Relaxed surfaces of NbTc2 (I4/mmm)

Miller indices refer to the conventional cell with roughly a = 3.1 Å, c = 9.4 Å. A slab's termination, or an adsorbate's site, needn't be the most stable one. Unless it was free, the lattice is the bulk crystal's, which may come from another functional.

A (110) slab (7 Nb and 14 Tc atoms), relaxed in r2SCAN:
21
Lattice="4.4523 0 0 -2.2261 4.6942 0 0 0 28.1368" pbc="T T F"
Nb 0 0 7.31
Tc 2.226 1.561 7.589
Tc 0 3.133 7.589
Nb 2.226 0 9.604
Tc 0 1.528 9.613
Tc 2.226 3.166 9.613
Nb 0 0 11.849
Tc 2.226 1.547 11.845
Tc 0 3.148 11.845
Nb 2.226 0 14.068
Tc 0 1.545 14.068
Tc 2.226 3.15 14.068
Nb 0 0 16.288
Tc 2.226 1.547 16.291
Tc 0 3.148 16.291
Nb 2.226 0 18.533
Tc 0 1.528 18.524
Tc 2.226 3.166 18.524
Tc 2.226 1.561 20.547
Tc 0 3.133 20.547
Nb 0 0 20.827

A (103) slab (7 Nb and 14 Tc atoms), relaxed in r2SCAN:
21
Lattice="3.1482 0 0 -1.5741 6.6585 0 0 0 28.1259" pbc="T T F"
Nb 1.575 2.151 7.296
Tc 1.574 6.623 7.521
Tc 0.001 4.329 7.622
Tc -0.001 2.181 9.551
Nb 0.001 6.625 9.581
Tc 1.575 4.357 9.68
Tc 1.575 2.163 11.848
Tc 1.574 6.585 11.834
Nb 0 4.388 11.86
Tc 1.574 4.351 14.047
Nb 0 2.153 14.063
Tc 0 6.613 14.079
Tc 1.574 2.143 16.278
Tc 0 4.38 16.292
Nb 1.574 6.577 16.266
Tc -0.001 6.608 18.445
Nb 1.573 4.34 18.545
Tc 0.001 2.126 18.574
Tc 1.573 6.636 20.504
Tc 0 4.341 20.605
Nb 1.573 2.155 20.83

A (101) slab (5 Nb and 10 Tc atoms), relaxed in r2SCAN:
15
Lattice="3.1482 0 0 -1.5741 4.9511 0 0 0 28.7225" pbc="T T F"
Tc 1.574 0.744 7.768
Nb 1.574 3.818 8.265
Tc 0 1.97 9.434
Tc 0 4.907 10.391
Nb 1.574 2.957 11.36
Tc 0 0.972 12.375
Tc 0 3.914 13.361
Nb 1.574 1.948 14.361
Tc 1.574 4.934 15.361
Tc 0 2.924 16.347
Nb 1.574 0.939 17.363
Tc 1.574 3.94 18.332
Tc 0 1.926 19.288
Nb 1.574 0.078 20.457
Tc 1.574 3.152 20.954

A (102) slab (10 Nb and 20 Tc atoms), relaxed in r2SCAN:
30
Lattice="3.1482 0 0 0 11.3043 0 0 0 27.4403" pbc="T T F"
Nb 1.574 2.725 7.663
Tc 0 4.665 7.723
Tc 0 0.691 8.464
Nb 0 7.755 8.968
Tc 1.574 9.858 8.981
Tc 1.574 5.664 9.57
Tc 0 3.445 10.001
Nb 1.574 1.266 10.42
Tc 0 10.351 11.001
Tc 1.574 8.173 11.298
Nb 0 6.055 11.705
Tc 1.574 3.864 12.159
Tc 0 1.663 12.652
Nb 1.574 10.81 13.106
Tc 0 8.654 13.532
Tc 1.574 6.455 13.909
Nb 0 4.299 14.334
Tc 1.574 2.141 14.788
Tc 0 11.245 15.282
Nb 1.574 9.054 15.735
Tc 0 6.936 16.142
Tc 1.574 4.758 16.44
Nb 0 2.539 17.02
Tc 1.574 0.36 17.439
Tc 0 9.445 17.871
Tc 0 5.251 18.46
Nb 1.574 7.354 18.472
Tc 1.574 3.114 18.976
Tc 1.574 10.444 19.717
Nb 0 1.079 19.778

A (116) slab (10 Nb and 20 Tc atoms), relaxed in r2SCAN:
30
Lattice="4.4523 0 0 0 8.1631 0 0 0 26.3347" pbc="T T F"
Nb 0 0.807 7.469
Tc 0 6.331 7.581
Tc 0 3.57 7.755
Nb 2.226 7.175 8.541
Tc 2.226 1.694 8.688
Tc 2.226 4.355 8.65
Tc 0 8.16 9.921
Tc 0 2.682 10.025
Nb 0 5.452 9.956
Tc 2.226 0.844 11.235
Nb 2.226 3.587 11.228
Tc 2.226 6.315 11.169
Tc 0 4.483 12.545
Nb 0 1.774 12.565
Tc 0 7.218 12.555
Tc 2.226 2.636 13.779
Tc 2.226 5.371 13.789
Nb 2.226 8.081 13.77
Tc 0 0.848 15.099
Nb 0 6.268 15.107
Tc 0 3.539 15.166
Tc 2.226 7.172 16.31
Tc 2.226 1.694 16.413
Nb 2.226 4.403 16.379
Tc 0 8.16 17.646
Tc 0 5.5 17.684
Nb 0 2.68 17.794
Tc 2.226 6.284 18.58
Tc 2.226 3.523 18.754
Nb 2.226 0.884 18.866

A (213) slab (10 Nb and 20 Tc atoms), relaxed in r2SCAN:
30
Lattice="5.1953 0 0 0.9539 6.9747 0 0 0 26.3526" pbc="T T F"
Nb 4.269 1.601 7.472
Tc 2.696 3.806 7.669
Tc 1.452 6.188 7.701
Nb 4.24 5.792 8.517
Tc 1.91 1.17 8.665
Tc 5.579 3.466 8.718
Tc 4.651 0.806 9.941
Nb 3.248 3.134 9.982
Tc 1.847 5.481 10.012
Nb 2.314 0.396 11.188
Tc 4.671 5.073 11.211
Tc 0.91 2.727 11.274
Tc 5.156 0.008 12.558
Tc 3.731 2.343 12.554
Nb 2.323 4.674 12.567
Nb 1.39 1.923 13.785
Tc 5.178 4.254 13.798
Tc 3.753 6.589 13.795
Tc 4.238 1.524 15.142
Tc 2.803 3.871 15.078
Nb 1.4 6.201 15.165
Tc 1.866 1.116 16.34
Nb 5.661 3.463 16.37
Tc 4.258 5.791 16.412
Tc 3.33 3.131 17.634
Tc 1.803 5.428 17.687
Nb 4.668 0.805 17.836
Tc 2.261 0.409 18.652
Tc 1.018 2.791 18.683
Nb 4.64 4.996 18.88

A (105) slab (10 Nb and 20 Tc atoms), relaxed in r2SCAN:
30
Lattice="3.1482 0 0 -1.5741 9.1641 0 0 0 30.3335" pbc="T T F"
Tc 0.001 1.809 7.539
Nb 1.575 3.79 7.796
Tc 0.001 5.755 8.673
Tc 1.575 7.899 9.058
Nb 1.575 1.006 9.381
Tc 0.001 3.197 10.06
Tc 1.575 5.286 10.671
Nb 0.001 7.537 11.11
Tc 0 0.533 11.611
Tc 1.575 2.648 12.202
Nb 0 4.814 12.795
Tc 1.575 6.947 13.267
Tc 0.001 9.14 13.811
Nb 0 2.095 14.364
Tc 1.574 4.214 14.889
Tc 0 6.457 15.444
Nb 1.574 8.575 15.969
Tc 1.573 1.53 16.522
Tc 0 3.723 17.067
Nb 1.574 5.857 17.539
Tc -0.001 8.023 18.132
Tc 0 0.973 18.722
Nb 1.573 3.134 19.224
Tc -0.001 5.384 19.663
Tc 1.573 7.474 20.273
Nb 1.573 0.5 20.953
Tc -0.001 2.771 21.276
Tc 1.573 4.915 21.66
Nb -0.001 6.88 22.537
Tc 1.574 8.861 22.794
